Relaxed point defects in LaPdGa (Pnma)

Each is one defect in a periodic cell, named by the atoms that it adds and removes. Nearby atoms may have rearranged, and its site needn't be the most stable one. Unless it was free, the lattice is the bulk crystal's, which may come from another functional.

One interstitial H atom (Ga8HLa8Pd8), relaxed in r2SCAN with the lattice free:
25
Lattice="7.294 4.5796 0.0985 -14.588 0 -0.197 -7.1889 -9.1593 7.767" pbc="T T T"
Ga -4.9 3.384 0.394
Ga 2.41 3.384 0.647
Pd -2.118 3.384 0.667
Pd 5.145 3.384 0.811
La -7.117 1.095 1.357
La 0.177 1.093 1.455
La -3.467 1.175 2.338
La 3.827 1.013 2.437
Pd -13.084 -1.196 2.961
Pd -5.749 -1.196 3.032
H -11.31 -1.196 3.071
Ga -8.475 -1.196 3.188
Ga -1.136 -1.196 3.238
Ga -13.395 -3.496 4.29
Ga -6.102 -3.476 4.389
Pd -8.837 -3.488 4.56
Pd -1.543 -3.484 4.658
La -11.113 -5.776 5.194
La -18.383 -5.776 5.283
La -14.798 -5.776 6.097
La -7.478 -5.776 6.171
Pd -19.755 -8.068 6.754
Pd -12.461 -8.063 6.852
Ga -17.014 -8.093 7.014
Ga -9.72 -8.038 7.112
